Relaxed structures: R-3c LaAlO3(11-20) on Pbcn MgTe2O5(001)

2 cells of LaAlO3(11-20) on 1 of MgTe2O5(001), with [2-201] along [100]; the film is strained by −0.9% and −4.5% in the plane and +1.9% along its normal. The learned potential PET-MAD placed the film on the substrate, for up to three pairs of terminations. DFT then relaxed up to 6 Å on each side of the interface, with the rest of the substrate held and the rest of the film rigid, and the same atoms of each slab alone.

The interface (28 Al, 28 La, 14 Mg, 154 O and 28 Te atoms), relaxed in r2SCAN+rVV10:
252
Lattice="7.2171 0 0 0 10.5865 0 0 0 56" pbc="T T F"
Te 6.075 3.821 7.532
Te 4.749 9.116 7.53
O 4.499 4.698 7.874
O 6.326 9.992 7.871
O 5.9 2.233 8.524
O 4.917 7.529 8.522
O 0.078 4.672 8.749
O 3.526 9.963 8.749
Mg 0.074 0.663 9.069
Mg 3.531 5.957 9.069
O 1.459 2.101 9.279
O 2.141 7.391 9.284
O 2.524 4.588 10.114
O 1.083 9.883 10.116
Te 0.975 3.573 10.294
Te 2.631 8.864 10.297
Te 4.531 1.651 10.387
Te 6.293 6.943 10.388
O 6.136 0.743 10.723
O 4.688 6.036 10.725
O 4.928 3.147 11.458
O 5.9 8.439 11.46
O 3.588 0.653 11.847
O 0.022 5.948 11.845
Mg 3.588 4.689 11.877
Mg 0.018 9.984 11.877
O 2.184 3.142 12.268
O 1.425 8.435 12.269
O 1.075 0.698 13.052
O 2.534 5.991 13.052
Te 2.648 1.641 13.312
Te 0.96 6.934 13.312
Te 6.257 3.653 13.381
Te 4.569 8.946 13.381
O 4.683 4.596 13.642
O 6.142 9.889 13.642
O 5.841 2.166 14.437
O 4.985 7.459 14.437
Mg 0 0.598 14.832
O 0 4.642 14.832
Mg 3.609 5.891 14.832
O 3.609 9.936 14.832
O 1.376 2.166 15.227
O 2.232 7.459 15.227
O 2.534 4.596 16.021
O 1.075 9.889 16.021
Te 0.96 3.653 16.282
Te 2.648 8.946 16.282
Te 4.569 1.641 16.351
Te 6.257 6.934 16.351
O 6.142 0.698 16.612
O 4.683 5.991 16.612
O 4.985 3.128 17.406
O 5.841 8.421 17.406
O 3.609 0.651 17.801
Mg 3.609 4.695 17.801
O 0 5.944 17.801
Mg 0 9.989 17.801
O 2.232 3.128 18.197
O 1.376 8.421 18.197
O 1.075 0.698 18.991
O 2.534 5.991 18.991
Te 2.648 1.641 19.252
Te 6.257 3.653 19.321
Te 0.96 6.934 19.252
Te 4.569 8.946 19.321
O 4.683 4.596 19.581
O 6.142 9.889 19.581
O 5.841 2.166 20.376
O 4.985 7.459 20.376
Mg 0 0.598 20.771
O 0 4.642 20.771
Mg 3.609 5.891 20.771
O 3.609 9.936 20.771
O 1.376 2.166 21.166
O 2.232 7.459 21.166
O 2.534 4.596 21.961
O 1.075 9.889 21.961
Te 0.96 3.653 22.221
Te 2.648 8.946 22.221
Te 4.569 1.641 22.291
Te 6.257 6.934 22.291
O 6.158 0.722 22.571
O 4.668 6.018 22.571
O 4.951 3.142 23.335
O 5.878 8.432 23.348
O 0.004 5.948 23.747
O 3.607 0.655 23.751
Mg 3.598 4.713 23.759
Mg 0.018 10.014 23.764
O 2.242 3.147 24.143
O 1.366 8.442 24.145
O 1.075 0.762 24.971
O 2.537 6.055 24.959
Te 2.699 1.662 25.207
Te 0.915 6.951 25.203
Te 4.582 8.879 25.25
Te 6.252 3.58 25.266
O 4.737 4.638 25.543
O 6.095 9.932 25.553
O 0.274 4.72 26.428
O 3.311 10.032 26.397
O 5.889 2.246 26.504
O 4.932 7.552 26.502
Mg 3.653 5.98 26.65
Mg 7.178 0.695 26.663
O 1.413 2.249 27.201
O 2.198 7.564 27.183
Te 1.073 3.888 28.002
O 2.725 4.754 28.032
Te 2.572 9.188 27.986
O 0.876 10.02 28.097
O 1.833 2.968 30.005
O 5.408 5.033 30.024
O 1.89 8.238 29.985
O 5.302 10.352 29.976
La 7.212 9.376 30.624
O 7.178 1.41 30.846
La 3.604 4.069 30.915
O 0.005 6.691 30.86
Al 5.408 1.184 31.133
O 3.587 1.383 31.104
La 7.176 4.039 31.091
Al 5.447 6.487 31.142
O 3.623 6.677 31.097
Al 1.76 1.566 31.15
Al 1.779 6.866 31.155
La 3.632 9.331 31.153
O 1.733 5.299 32.249
O 5.508 8.091 32.233
O 1.677 10.566 32.206
O 5.45 2.776 32.26
O 5.493 0.17 32.614
O 1.699 2.598 32.623
O 5.507 5.479 32.634
O 1.728 7.905 32.618
O 3.598 4.05 33.645
O 3.601 9.349 33.649
La 3.606 1.415 33.795
La 7.202 1.374 33.843
Al 1.807 4.023 33.802
Al 5.391 4.061 33.809
La 3.602 6.675 33.801
La 7.212 6.718 33.84
Al 1.789 9.321 33.79
Al 5.416 9.349 33.793
O 7.208 4.037 33.926
O 7.212 9.331 34.005
O 1.896 0.121 35.108
O 5.311 2.685 35.123
O 1.884 5.405 35.12
O 5.3 7.971 35.114
O 5.293 0.034 35.225
O 1.907 2.77 35.231
O 5.3 5.319 35.234
O 1.919 8.058 35.227
O 7.21 1.401 36.372
O 7.21 6.694 36.372
Al 1.797 1.399 36.539
Al 5.406 1.399 36.538
La 7.208 4.047 36.518
Al 1.797 6.692 36.539
Al 5.406 6.692 36.538
La 7.208 9.34 36.518
La 3.599 4.046 36.559
La 3.599 9.34 36.559
O 3.601 1.397 36.703
O 3.601 6.69 36.703
O 5.511 0.045 37.866
O 1.692 0.106 37.935
O 5.509 2.692 37.935
O 1.696 2.752 37.867
O 5.511 5.338 37.866
O 1.692 5.399 37.935
O 1.696 8.045 37.867
O 5.509 7.985 37.935
O 3.601 4.047 39.097
O 3.601 9.341 39.097
La 3.6 1.4 39.243
La 3.6 6.694 39.243
La 7.208 1.4 39.284
Al 1.797 4.046 39.263
Al 5.406 4.046 39.263
La 7.208 6.693 39.284
Al 1.797 9.339 39.263
Al 5.406 9.339 39.263
O 7.21 4.043 39.428
O 7.21 9.336 39.428
O 5.305 0.105 40.592
O 1.903 2.692 40.591
O 5.305 5.398 40.592
O 1.903 7.985 40.591
O 1.9 0.045 40.66
O 5.301 2.753 40.659
O 1.9 5.339 40.66
O 5.301 8.046 40.659
O 7.21 1.401 41.822
O 7.21 6.694 41.822
Al 1.797 1.399 41.988
Al 5.406 1.399 41.988
La 3.599 4.046 42.009
La 7.208 4.047 41.968
Al 1.797 6.692 41.988
Al 5.406 6.692 41.988
La 3.599 9.34 42.009
La 7.208 9.34 41.968
O 3.601 1.397 42.153
O 3.601 6.69 42.153
O 1.694 0.032 43.292
O 5.509 2.766 43.293
O 1.694 5.325 43.292
O 5.509 8.059 43.293
O 5.497 0.111 43.389
O 1.709 2.687 43.389
O 5.497 5.404 43.389
O 1.709 7.98 43.389
O 3.602 4.046 44.574
O 3.602 9.339 44.574
La 3.599 1.401 44.666
La 7.207 1.401 44.718
Al 5.41 4.039 44.712
Al 1.794 4.053 44.713
La 3.599 6.695 44.666
La 7.207 6.694 44.718
Al 1.794 9.346 44.713
Al 5.41 9.332 44.712
O 7.211 4.044 44.847
O 7.211 9.337 44.847
O 1.876 0.173 45.897
O 5.327 2.624 45.896
O 1.876 5.467 45.897
O 5.327 7.918 45.896
O 5.34 0.035 46.243
O 1.866 2.764 46.244
O 5.34 5.329 46.243
O 1.866 8.057 46.244
Al 1.818 1.175 47.392
Al 5.384 1.624 47.393
La 7.207 4.048 47.448
Al 1.818 6.469 47.392
Al 5.384 6.917 47.393
La 7.207 9.342 47.448
O 7.21 1.401 47.486
La 3.6 4.048 47.537
O 7.21 6.694 47.486
La 3.6 9.341 47.537
O 3.6 1.397 47.681
O 3.6 6.691 47.681
O 5.438 3.093 48.508
O 1.762 4.997 48.507
O 5.438 8.386 48.508
O 1.762 10.291 48.507

The strained slab of R-3c LaAlO3(11-20) alone (28 Al, 28 La and 84 O atoms), relaxed in r2SCAN+rVV10:
140
Lattice="7.2171 0 0 0 10.5865 0 0 0 32" pbc="T T F"
O 1.833 3.094 6.744
O 5.372 5.026 6.743
O 1.833 8.388 6.744
O 5.372 10.319 6.743
O 7.211 1.413 7.584
O 7.211 6.706 7.584
La 7.211 4.06 7.699
La 7.211 9.353 7.699
O 3.603 1.413 7.782
La 3.603 4.06 7.787
O 3.603 6.707 7.782
La 3.603 9.353 7.787
Al 5.428 1.188 7.857
Al 1.777 1.639 7.857
Al 5.428 6.481 7.857
Al 1.777 6.932 7.857
O 1.728 0.045 8.995
O 5.478 2.782 8.995
O 1.728 5.338 8.995
O 5.478 8.075 8.995
O 5.489 0.19 9.355
O 1.717 2.637 9.355
O 5.489 5.483 9.355
O 1.717 7.93 9.355
O 3.603 4.06 10.391
O 3.603 9.354 10.391
La 3.603 1.413 10.528
Al 1.804 4.048 10.541
Al 5.402 4.072 10.542
La 3.603 6.707 10.528
Al 1.804 9.341 10.541
Al 5.402 9.365 10.542
La 7.211 1.414 10.575
La 7.211 6.707 10.575
O 7.211 4.059 10.682
O 7.211 9.352 10.682
O 1.892 0.127 11.86
O 5.312 2.7 11.86
O 1.892 5.42 11.86
O 5.312 7.993 11.86
O 5.3 0.047 11.964
O 1.908 2.779 11.964
O 5.3 5.341 11.964
O 1.908 8.073 11.964
O 7.212 1.415 13.109
O 7.212 6.708 13.109
Al 1.799 1.413 13.275
Al 5.408 1.413 13.275
La 3.601 4.061 13.296
La 7.21 4.061 13.255
Al 1.799 6.707 13.275
Al 5.408 6.707 13.275
La 3.601 9.354 13.296
La 7.21 9.354 13.255
O 3.603 1.411 13.44
O 3.603 6.704 13.44
O 5.513 0.059 14.602
O 1.698 2.766 14.604
O 5.513 5.353 14.602
O 1.698 8.059 14.604
O 1.694 0.12 14.671
O 5.511 2.706 14.671
O 1.694 5.413 14.671
O 5.511 7.999 14.671
O 3.603 4.061 15.833
O 3.603 9.355 15.833
La 3.602 1.414 15.98
La 7.21 1.414 16.021
Al 1.799 4.06 16
Al 5.408 4.06 16
La 3.602 6.708 15.98
La 7.21 6.707 16.021
Al 1.799 9.353 16
Al 5.408 9.353 16
O 7.212 4.057 16.165
O 7.212 9.351 16.165
O 5.307 0.119 17.329
O 1.905 2.706 17.327
O 5.307 5.412 17.329
O 1.905 7.999 17.327
O 1.902 0.059 17.396
O 5.303 2.767 17.396
O 1.902 5.353 17.396
O 5.303 8.06 17.396
O 7.212 1.415 18.558
O 7.212 6.708 18.558
Al 1.799 1.413 18.725
Al 5.408 1.413 18.725
La 3.601 4.061 18.745
La 7.21 4.061 18.704
Al 1.799 6.707 18.725
Al 5.408 6.707 18.725
La 3.601 9.354 18.745
La 7.21 9.354 18.704
O 3.603 1.411 18.89
O 3.603 6.704 18.89
O 1.696 0.046 20.029
O 5.511 2.78 20.03
O 1.696 5.339 20.029
O 5.511 8.073 20.03
O 5.499 0.125 20.125
O 1.711 2.701 20.126
O 5.499 5.419 20.125
O 1.711 7.994 20.126
O 3.604 4.06 21.311
O 3.604 9.353 21.311
La 3.601 1.415 21.402
Al 1.796 4.067 21.449
Al 5.412 4.053 21.449
La 3.601 6.709 21.402
Al 5.412 9.347 21.449
Al 1.796 9.36 21.449
La 7.209 1.415 21.455
La 7.209 6.708 21.455
O 7.213 4.058 21.584
O 7.213 9.351 21.584
O 1.878 0.187 22.634
O 5.329 2.639 22.632
O 1.878 5.481 22.634
O 5.329 7.932 22.632
O 5.342 0.05 22.98
O 1.868 2.778 22.981
O 5.342 5.343 22.98
O 1.868 8.071 22.981
Al 1.82 1.189 24.129
Al 5.386 1.638 24.13
Al 1.82 6.483 24.129
Al 5.386 6.931 24.13
O 7.212 1.415 24.222
La 7.209 4.062 24.185
O 7.212 6.708 24.222
La 7.209 9.356 24.185
La 3.602 4.062 24.273
La 3.602 9.355 24.273
O 3.603 1.411 24.417
O 3.603 6.705 24.417
O 5.44 3.107 25.244
O 1.764 5.011 25.244
O 5.44 8.4 25.244
O 1.764 10.305 25.244
